Relaxed structures: amorphous Sn37Zn25Si20Ga18 oxide

A learned potential made each cell by melting and quenching, and DFT then relaxed it at 0 K.

A cell of the glass, with its volume free (Ga6O62Si8Sn14Zn9), relaxed in r2SCAN+rVV10:
99
Lattice="10.6603 0 0 0 10.6603 0 0 0 10.6603" pbc="T T T"
O 6.618 4.8 0.176
Sn 0.265 3.398 0.549
Zn 8.146 8.867 0.532
Zn 7.537 3.119 0.633
Sn 4.664 5.052 0.595
Si 1.577 6.181 0.789
O 7.965 6.943 0.774
O 9.961 9.34 0.797
O 10.436 1.496 0.883
O 0.21 5.321 0.877
Zn 5.4 8.215 1.08
O 1.775 10.06 1.098
O 6.535 9.728 1.171
Si 3.359 10.191 1.182
O 2.82 5.314 1.314
O 3.806 0.994 1.669
O 1.271 7.348 1.87
O 4.676 3.732 2.111
O 8.758 3.176 2.198
O 5.381 6.441 2.23
O 3.869 8.912 2.211
O 1.271 2.938 2.313
Sn 0.527 9.184 2.369
Sn 7.461 6.234 2.535
O 8.45 0.536 2.762
Sn 3.209 2.565 2.8
Sn 10.066 1.76 2.879
Zn 0.173 6.173 3.311
O 9.081 5.468 3.379
O 0.45 0.226 3.537
O 7.46 7.902 3.61
O 6.661 4.727 3.671
O 10.107 8.076 3.666
Si 3.469 8.318 3.698
Sn 4.716 5.325 3.863
Ga 8.346 3.806 4.024
O 3.176 6.736 3.956
O 2.078 9.103 4.014
Si 7.726 0.391 4.195
O 3.05 1.386 4.411
O 6.173 10.628 4.353
O 3.635 3.811 4.481
O 10.105 2.867 4.597
Si 8.724 8.282 4.562
O 7.593 1.994 4.681
O 4.599 8.671 4.748
Ga 1.819 0.127 4.799
O 0.973 5.292 4.803
O 8.64 9.874 4.935
Si 5.485 9.759 5.537
O 5.397 6.286 5.581
Zn 1.982 6.619 5.791
O 8.74 7.254 5.84
Zn 3.766 2.44 5.933
O 8.129 4.239 5.892
Sn 0.275 3.958 6.079
Zn 7.318 5.971 6.115
O 0.877 8.016 6.446
O 4.384 10.649 6.367
O 1.39 0.468 6.533
O 6.566 9.048 6.499
Sn 7.316 2.507 6.658
O 8.156 0.797 7.028
O 2.038 3.164 7.011
O 5.318 2.666 7.067
O 3.394 5.825 7.138
Si 4.846 6.63 7.108
Zn 9.989 6.992 7.373
O 0.69 5.469 7.476
O 9.899 3.225 7.638
Sn 0.699 9.599 7.602
O 4.448 8.059 7.775
O 6.142 5.986 7.872
Sn 7.708 9.81 8.008
O 9.577 8.909 8.099
Ga 1.654 1.808 8.329
Sn 4.091 10.157 8.289
O 7.39 3.398 8.448
Sn 2.293 4.812 8.514
O 8.779 5.657 8.609
O 3.458 1.402 8.732
Si 8.884 3.996 8.662
O 2.338 9.268 8.662
O 5.93 0.056 8.751
O 0.422 0.555 8.915
Ga 5.025 2.585 8.948
O 7.305 8.33 9.329
O 4.068 4.178 9.444
Zn 3.378 7.786 9.508
O 1.453 3.281 9.607
Sn 7.084 6.397 9.621
O 8.247 0.172 9.854
O 1.961 6.464 9.851
O 9.205 3.521 10.186
O 4.971 6.867 10.332
Ga 10.013 0.181 10.365
Ga 6.445 0.337 10.545
O 5.994 2.122 10.515
O 4.11 9.661 10.478

A cell of the glass, with its volume free (Ga8O64Si7Sn14Zn10), relaxed in r2SCAN+rVV10:
103
Lattice="10.8414 0 0 0 10.8414 0 0 0 10.8414" pbc="T T T"
O 7.437 3.726 0.147
Sn 6.488 1.929 0.249
O 9.428 10.138 0.253
Sn 10.052 1.213 0.52
O 5.278 7.998 0.52
O 2.211 9.385 0.931
O 4.924 2.965 0.99
Zn 7.146 7.23 1.037
O 1.713 6.262 1.116
Si 3.041 5.306 1.194
O 9.78 5.582 1.3
O 2.573 3.79 1.624
Ga 1.869 0.203 1.761
Sn 8.357 4.188 1.819
O 6.648 0.82 1.925
O 8.931 2.254 1.927
Zn 8.934 9.486 2.031
Si 3.774 2.776 2.1
O 7.069 5.713 2.082
O 0.218 0.84 2.247
O 3.38 1.205 2.238
Zn 1.397 8.109 2.201
O 4.155 5.885 2.266
O 10.338 8.157 2.308
Zn 4.703 7.831 2.464
O 7.277 8.589 2.558
Zn 5.124 0.167 2.867
Ga 9.871 6.499 2.95
O 6.904 3.418 3.106
Sn 5.683 5.019 3.442
O 4.352 9.429 3.418
O 1.584 10.07 3.443
Sn 7.781 1.576 3.528
O 4.31 3.335 3.567
O 9.342 4.679 3.572
O 8.916 10.773 3.582
O 2.484 7.559 3.914
O 5.889 6.989 4.036
Ga 10.72 10.653 4.025
Si 7.218 7.983 4.093
O 0.344 6.288 4.263
O 8.653 7.175 4.302
O 6.13 0.845 4.515
Ga 2.884 9.297 4.494
O 2.759 5.105 4.833
Si 1.866 6.402 4.893
Si 9.508 4.085 5.076
O 8.424 2.849 5.163
O 0.137 3.496 5.345
O 7.159 9.061 5.272
O 10.594 9.146 5.341
O 5.561 4.685 5.531
O 0.136 0.848 5.584
Sn 3.726 3.564 5.624
O 2.359 2.188 5.68
Sn 10.135 7.311 5.809
Si 5.811 0.81 6.114
Si 0.81 2.229 6.106
O 9.343 5.354 6.144
O 2.504 9.746 6.202
O 5.011 2.209 6.414
O 1.292 6.8 6.412
Zn 6.902 3.185 6.451
O 4.055 7.393 6.487
O 5.276 10.246 6.712
Zn 0.649 10.155 6.759
O 7.207 1.15 6.903
Ga 5.205 6.048 6.907
O 6.923 6.906 6.86
Ga 6.779 8.828 7.046
O 3.638 4.607 7.443
Sn 3.764 9.048 7.603
O 0.552 2.299 7.707
O 9.421 7.55 7.696
O 7.835 3.956 7.869
Sn 8.246 5.863 7.911
Zn 2.209 6.031 7.976
O 7.947 9.791 8.214
O 5.512 8.489 8.575
O 0.15 9.891 8.577
Ga 7.317 0.693 8.669
O 5.638 5.597 8.745
O 3.084 10.361 8.909
O 2.766 7.693 9.002
O 5.944 2.438 9.2
Sn 4.588 3.893 9.226
O 1.268 4.862 9.279
Sn 9.397 8.913 9.379
O 3.208 2.55 9.544
Sn 1.307 2.696 9.482
Zn 8.755 3.465 9.516
O 9.274 5.459 9.543
Zn 4.506 6.957 9.83
O 8.452 1.51 9.905
Sn 1.668 9.392 9.857
O 6.205 0.084 10.106
O 0.137 7.857 10.189
Ga 6.209 9.129 10.182
O 7.783 8.043 10.277
O 1.129 0.827 10.59
O 10.517 3.087 10.586
O 3.776 5.272 10.579
Sn 0.127 5.882 10.556

A cell of the glass, with its volume free (Ga6O62Si8Sn14Zn9), relaxed in r2SCAN+rVV10:
99
Lattice="10.6794 0 0 0 10.6794 0 0 0 10.6794" pbc="T T T"
Sn 8.765 10.193 0.1
Sn 9.292 4.636 0.268
O 4.612 9.623 0.535
O 6.717 7.4 0.56
O 1.629 8.35 0.584
O 9.184 8.291 0.58
Ga 1.534 10.244 0.588
O 10.494 0.303 0.661
O 0.5 4.393 0.662
Ga 4.637 4.864 0.671
O 8.742 2.81 0.84
O 2.838 4.741 0.917
O 5.703 3.245 1.3
Si 8.098 7.48 1.433
Sn 4.839 7.869 1.414
O 7.439 10.012 1.626
O 8.881 6.006 1.715
Zn 10.082 1.862 1.94
O 5.054 5.944 2.153
Si 1.423 7.842 2.176
O 1.225 2.494 2.288
O 2.028 10.624 2.348
O 3.703 2.134 2.454
O 0.848 6.355 2.523
Zn 1.563 4.411 2.624
O 3.032 7.888 2.636
Si 5.238 2.463 2.657
Si 2.312 1.47 2.845
O 6.04 1.121 2.891
O 0.25 8.76 2.866
Si 6.477 10.247 2.859
O 7.702 7.776 2.966
O 5.228 9.173 3.05
Ga 9.887 5.963 3.367
O 10.182 4.175 3.507
O 9.973 0.984 3.712
O 5.339 3.435 3.966
Zn 4.497 5.481 3.983
Sn 0.672 10.228 4.184
O 2.635 4.836 4.257
Ga 3.778 8.606 4.303
O 7.289 10.145 4.277
O 2.176 1.073 4.428
Sn 8.349 8.496 4.669
O 7.779 2.75 4.797
O 9.179 6.676 4.924
O 1.958 8.807 4.896
Zn 8.359 0.92 4.972
Ga 9.902 3.276 5.047
O 4.612 7.092 5.012
Si 6.399 3.449 5.262
O 6.587 5.053 5.363
O 9.829 9.56 5.47
Si 2.109 4.671 5.801
O 1.081 3.374 5.863
O 4.143 9.429 6.057
Zn 2.045 1.722 6.208
O 7.178 7.999 6.218
O 9.765 1.829 6.284
O 1.184 5.901 6.328
O 9.25 4.448 6.46
O 5.689 2.745 6.571
Sn 7.849 5.981 6.569
O 1.145 0.003 6.666
O 3.434 4.399 6.699
O 7.918 0.133 6.896
Sn 5.103 7.765 6.878
Sn 2.265 8.972 6.92
Sn 9.956 10.598 7.381
O 3.296 7.275 7.646
Zn 6.725 1.376 7.673
O 3.124 1.566 7.747
O 6.152 6.267 7.769
O 0.6 8.29 7.78
Sn 9.555 3.059 7.909
Sn 0.153 6.374 7.939
O 8.903 6.791 8.025
Zn 7.475 9.156 7.983
Sn 4.173 3.235 8.117
O 7.678 2.949 8.445
O 5.608 9.19 8.404
O 10.492 1.485 8.74
O 2.765 9.382 8.924
O 9.134 9.545 8.88
O 10.2 4.601 9.02
O 5.297 1.636 9.128
Zn 1.669 1.723 9.16
O 2.267 3.605 9.267
Ga 2.83 7.562 9.512
Sn 4.342 10.526 9.504
O 5.126 4.205 9.62
O 1.55 6.146 9.552
Zn 6.31 6.238 9.638
O 7.457 0.801 10.048
Sn 6.921 2.731 10.339
Si 1.768 4.688 10.361
O 7.438 4.795 10.353
O 4.281 6.808 10.412
O 2.681 0.764 10.453

A cell of the glass, with its volume free (Ga8O64Si7Sn14Zn10), relaxed in r2SCAN+rVV10:
103
Lattice="10.9786 0 0 0 10.9786 0 0 0 10.9786" pbc="T T T"
Si 4.83 4.897 0.145
Zn 10.037 7.863 0.369
O 3.186 9.065 0.364
O 9.464 0.867 0.579
O 3.816 6.037 0.555
O 6.726 10.702 0.684
Ga 4.067 2.381 0.879
O 0.599 8.796 0.931
Ga 7.039 3.186 0.974
O 8.131 7.492 0.996
O 8.361 4.431 1.051
O 2.356 2.769 1.177
O 5.306 3.821 1.383
O 5.469 8.335 1.431
Ga 3.722 7.615 1.462
Sn 5.074 10.262 1.837
Sn 8.223 0.369 1.978
O 0.309 3.855 2.21
O 4.353 1.135 2.432
O 7.131 2.017 2.35
O 10.326 6.704 2.459
O 9.105 9.624 2.502
Si 1.699 3.159 2.588
Sn 9.628 4.809 2.564
O 2.446 7.072 2.682
Zn 0.827 8.073 2.79
Sn 8.624 7.756 2.953
O 3.688 9.54 3.039
O 9.57 1.061 3.263
O 6.481 10.585 3.445
O 7.98 5.917 3.478
O 0.95 9.882 3.543
O 1.715 1.806 3.56
O 2.597 4.109 3.609
Sn 2.546 0.022 3.681
Zn 5.742 1.73 3.754
Ga 2.583 5.892 4.071
Ga 10.205 10.346 4.086
O 9.534 3.778 4.285
O 7.215 8.219 4.484
O 10.036 8.369 4.527
Si 7.046 9.846 4.818
Sn 9.221 1.939 5.028
O 4.08 6.368 4.977
O 0.971 6.064 5.063
O 7.206 2.05 5.224
O 8.457 10.526 5.162
Zn 2.85 2.641 5.273
O 4.789 2.646 5.319
O 3.365 0.37 5.435
Sn 7.517 6.227 5.426
O 10.656 0.608 5.522
Zn 10.915 4.453 5.501
O 6.469 4.618 5.529
O 1.151 3.045 6.03
Si 6.201 3.115 5.996
O 9.389 5.939 6
Sn 10.808 7.36 6.09
O 6.104 10.046 6.122
Ga 4.282 10.428 6.741
Sn 4.09 6.841 6.838
O 9.473 2.813 6.902
O 0.376 9.15 6.858
Zn 9.77 10.458 6.869
O 6.412 6.905 6.985
O 2.177 7.499 7.13
O 4.588 8.656 7.441
O 8.454 8.95 7.417
O 6.441 3.056 7.61
Ga 6.515 8.744 7.629
Sn 0.421 2.52 7.822
O 2.591 10.209 7.831
Si 1.656 8.864 7.854
O 4.305 5.318 8.047
O 0.022 0.467 8.137
O 10.281 7.177 8.138
O 4.793 0.567 8.218
O 1.023 4.475 8.291
Zn 6.241 5.121 8.412
O 2.321 2.231 8.531
Sn 8.256 2.814 8.612
O 8.127 0.713 8.712
Si 9.104 8.167 8.708
Zn 2.885 4.168 8.81
O 8.159 4.76 8.918
Zn 10.85 5.536 9.199
Sn 3.013 0.598 9.285
O 6.325 9.494 9.347
O 7.882 7.354 9.406
O 1.413 8.526 9.42
O 10.109 2.534 9.472
Sn 6.288 0.49 9.687
Sn 9.987 0.406 9.806
O 9.654 9.293 9.788
O 6.927 2.374 10.282
O 4.103 3.708 10.258
O 6.208 5.488 10.486
O 1.507 10.919 10.493
Ga 8.178 5.786 10.579
O 10.033 6.056 10.734
O 4.413 0.816 10.785
Si 1.671 9.307 10.838
Zn 6.766 8.387 10.904

A cell of the glass, with its volume free (Ga6O62Si8Sn14Zn9), relaxed in r2SCAN+rVV10:
99
Lattice="10.7167 0 0 0 10.7167 0 0 0 10.7167" pbc="T T T"
O 2.611 1.149 0.01
O 4.001 5.954 0.146
O 7.978 9.65 0.332
O 2.566 8.227 0.358
Sn 9.503 8.311 0.442
Sn 0.762 4.866 0.475
O 7.266 2.379 0.571
O 0.527 2.808 0.928
Sn 7.934 5.606 0.937
O 0.07 6.788 1.006
O 5.677 7.881 0.96
Zn 7.665 0.528 1.325
Zn 4.174 9.178 1.264
O 4.461 2.96 1.405
O 0.137 9.359 1.471
O 6.228 4.945 1.635
O 9.482 4.615 1.713
Zn 3.349 1.513 1.932
O 9.438 0.919 1.959
Ga 6.15 2.899 2.064
O 1.948 5.405 2.072
O 8.443 7.238 2.149
Sn 1.681 7.564 2.083
Sn 4.945 6.392 2.186
O 6.215 0.993 2.518
Zn 9.458 2.781 2.519
Si 10.221 10.374 2.625
O 3.963 10.532 2.626
O 3.562 7.708 2.742
Zn 9.906 6.083 3.065
O 0.906 0.213 3.232
O 7.528 3.086 3.268
O 6.267 9.246 3.282
O 2.329 2.432 3.415
Si 5.419 10.602 3.413
O 9.17 9.584 3.535
O 4.338 4.853 3.641
O 0.53 7.645 3.647
Sn 2.346 4.458 3.914
O 6.217 6.671 3.861
Sn 7.791 8.16 3.939
O 0.31 4.791 4.136
Si 1.218 1.463 4.206
O 10.529 2.336 4.305
O 9.151 6.817 4.839
O 5.26 0.31 4.963
Ga 7.397 2.795 5.063
O 2.501 6.104 5.058
O 8.889 3.946 5.205
Sn 5.354 5.505 5.318
Si 10.578 3.705 5.444
Sn 0.693 6.755 5.434
O 1.658 0.771 5.592
O 5.8 3.535 5.734
O 1.566 3.425 5.794
O 7.749 9.031 5.816
O 7.56 1.258 6.137
Ga 8.638 5.561 6.18
O 6.868 6.113 6.445
Sn 6.184 10.162 6.503
O 10.596 5.191 6.559
O 4.95 8.6 6.73
O 10.24 2.595 6.9
O 0.355 8.032 6.929
O 4.321 5.946 6.968
Sn 1.62 1.85 7.229
Zn 5.127 2.656 7.283
Ga 8.896 1.268 7.356
Sn 9.019 8.773 7.437
O 9.955 10.533 7.466
O 8.224 4.365 7.657
Si 4.687 7.346 7.683
O 5.36 0.727 7.766
O 8.869 6.833 7.77
O 3.35 2.359 8.074
O 2.255 10.701 8.134
Zn 0.944 9.444 8.292
O 7.314 9.523 8.318
Ga 7.358 5.868 8.435
Ga 9.716 3.59 8.492
Zn 0.021 6.538 8.578
O 3.496 7.735 8.735
O 5.938 7.094 8.782
O 8.365 2.19 8.971
Sn 3.88 0.591 9.106
O 0.629 2.162 9.052
O 5.598 2.974 9.249
O 10.272 8.525 9.3
O 10.165 4.882 9.662
O 1.628 6.197 9.67
Si 7.129 2.969 9.792
O 7.393 4.605 9.967
Sn 6.509 8.69 10.038
Si 2.979 6.973 10.072
O 2.326 3.761 10.271
O 8.061 7.085 10.275
O 4.929 10.043 10.259
Si 1.517 2.351 10.429
Zn 4.245 3.994 10.489

A cell of the glass, with its volume free (Ga6O61Si7Sn14Zn10), relaxed in r2SCAN+rVV10:
98
Lattice="10.616 0 0 0 10.616 0 0 0 10.616" pbc="T T T"
O 5.1 1.244 0
Sn 9.483 2.952 0.062
Sn 5.641 3.225 0.117
Sn 0.248 8.892 0.063
O 6.036 8.359 0.245
Si 9.467 5.972 0.36
O 2.692 0.742 0.745
O 5.658 5.264 0.748
Ga 3.7 5.529 0.836
Ga 2.273 2.539 1.03
O 3.77 3.59 1.049
O 10.221 7.193 1.041
Si 8.805 0.467 1.341
O 9.115 4.642 1.317
O 10.067 10.04 1.601
O 6.497 2.644 1.846
O 4.144 7.335 1.75
Si 5.473 8.363 1.807
O 2.106 5.709 1.948
O 9.304 1.948 1.954
O 1.676 8.917 1.964
O 4.881 9.861 2.077
O 7.516 10.508 2.107
Zn 2.981 10.443 2.439
Zn 7.673 4.05 2.506
O 1.361 2.929 2.565
Sn 5.815 0.973 2.716
O 6.564 7.869 2.879
Sn 2.529 7.415 3.06
O 3.943 1.383 3.358
Zn 10.594 1.825 3.43
Ga 0.376 9.491 3.359
Sn 2.004 4.476 3.575
O 1.507 0.408 3.854
O 6.75 4.373 4.104
O 0.683 7.761 4.147
Zn 7.799 9.817 4.111
Zn 6.737 6.467 4.177
O 3.18 5.934 4.285
O 3.522 8.739 4.251
O 9.679 10.359 4.317
O 6.612 0.687 4.474
O 0.369 4.873 4.617
O 8.558 5.994 4.833
Sn 2.909 1.333 5.119
O 2.256 3.225 5.145
O 9.873 2.314 5.155
Sn 10.335 6.566 5.571
Sn 7.906 4.16 5.726
O 7.895 8.672 5.676
O 5.717 7.028 5.76
Si 3.832 9.025 5.803
Ga 10.236 0.481 5.995
O 5.356 9.504 6.138
Zn 3.329 6.208 6.177
Zn 6.002 1.057 6.303
O 4.311 1.932 6.326
Sn 0.533 3.463 6.268
O 2.869 10.265 6.283
Si 6.478 8.29 6.391
O 7.364 2.507 6.671
O 1.059 1.47 6.825
O 9.573 4.54 6.847
O 1.373 6.128 6.785
O 0.293 9.345 6.792
O 4.31 4.807 6.883
O 3.29 8.002 6.963
O 8.845 0.264 7.219
O 7.012 5.094 7.318
O 9.529 7.074 7.363
Zn 3.613 3.1 7.698
Sn 9.006 8.946 7.707
Si 5.493 5.07 7.939
O 1.585 3.766 7.986
O 6.957 8.419 7.966
Sn 1.987 9.296 7.996
O 6.331 0.574 8.281
Zn 8.642 5.611 8.286
Sn 7.947 1.672 8.426
O 9.811 2.454 8.664
Ga 1.028 1.791 8.804
O 5.232 3.703 8.85
Sn 1.417 5.727 8.757
O 5.381 6.432 8.775
O 2.954 1.792 9.053
Zn 5.825 9.564 9.189
O 3.772 9.868 9.25
O 1.356 7.805 9.28
O 1 10.465 9.35
O 9.19 8.92 9.655
O 10.327 5.224 9.759
O 3.014 5.512 9.781
O 7.599 3.232 9.889
Si 3.672 0.698 10.023
O 8.118 6.28 10.103
Ga 6.338 6.634 10.275
O 8.671 0.912 10.414
O 0.827 2.649 10.537
